Relaxed structures: In0.4375Al0.375Ga0.1875P/GaAs0.4375P0.5625 on GaAs(001)

Each layer is strained to the substrate's lattice, and an alloy is one quasirandom cell.

A superlattice of the two layers (Al11As9Ga28In9P39), relaxed in r2SCAN:
96
Lattice="7.9917 0 0 0 7.9917 0 0 0 33.1175" pbc="T T T"
Al 4.023 4.009 0.66
Al 7.96 4.047 0.699
In 7.967 7.946 0.722
Al 4.015 7.975 0.663
P 2.008 4.085 1.943
P 5.979 3.991 2.057
P 2.121 7.901 2.066
P 5.862 0.01 2.162
Ga 2.048 5.956 3.401
Al 5.957 5.967 3.416
In 2.035 2.033 3.45
Al 5.955 2.029 3.466
P 0.009 5.99 4.651
P 7.894 1.994 4.818
P 3.999 5.88 4.786
P 4.094 2.105 4.942
Al 4.008 4.05 6.294
In 7.979 4.053 6.285
In 4.009 7.934 6.294
In 7.981 7.926 6.287
P 2.105 4.094 7.708
P 5.884 4.109 7.728
P 1.999 7.893 7.826
P 5.996 7.887 7.848
In 2.037 2.033 9.202
In 5.954 2.038 9.206
Ga 2.034 5.958 9.191
Ga 5.962 5.959 9.195
P 7.983 5.874 10.473
P 4.011 5.988 10.596
P 0.002 2.113 10.68
P 3.992 1.997 10.808
Al 4.008 4.048 12.017
Al 7.979 4.053 11.999
Al 4.014 7.936 12.021
In 7.97 7.931 11.975
P 1.993 4.124 13.299
P 5.997 4.024 13.37
P 2.085 7.875 13.376
P 5.904 7.976 13.468
In 2.012 2.021 14.734
Al 5.979 2.03 14.735
Ga 2.007 5.981 14.775
Al 5.986 5.972 14.761
P 7.892 2.012 16.144
P 4.004 5.969 16.103
P 7.985 5.985 16.092
P 4.097 2.025 16.174
Ga 4.052 7.971 17.421
Ga 7.934 7.984 17.425
Ga 4.012 4.02 17.482
Ga 7.978 4.008 17.469
P 2 4.003 18.795
P 5.994 4.019 18.809
As 2.002 7.989 18.783
P 5.989 7.97 18.797
Ga 2.04 2.043 20.149
Ga 5.957 2 20.092
Ga 5.994 5.993 20.145
Ga 1.998 5.953 20.177
P 4.02 2.006 21.479
As 7.973 2.004 21.5
P 4.013 5.988 21.483
P 7.974 5.988 21.489
Ga 4.048 3.999 22.814
Ga 4.041 7.99 22.803
Ga 7.938 4.05 22.866
Ga 7.945 7.937 22.854
As 2.012 4.011 24.208
P 5.977 4.011 24.207
As 2.011 7.976 24.202
P 5.979 7.976 24.2
Ga 5.991 2.001 25.511
Ga 1.998 1.994 25.592
Ga 2.051 5.997 25.641
Ga 5.944 5.99 25.558
As 4.017 1.996 26.965
As 7.968 2.002 26.973
P 4.021 5.993 26.967
As 7.969 5.989 26.976
Ga 4.007 4.045 28.336
Ga 4.048 7.94 28.335
Ga 7.982 3.996 28.408
Ga 7.935 7.991 28.385
P 2.03 4.01 29.691
P 5.962 4.001 29.698
As 2.013 7.976 29.722
P 5.975 7.98 29.732
Ga 5.923 2.01 31.029
Ga 5.975 5.973 31.046
Ga 2.069 2.054 31.054
Ga 2.015 5.934 31.102
As 7.985 2.092 32.366
P 7.965 5.897 32.358
P 4.022 5.986 32.434
P 4.003 2.003 32.458
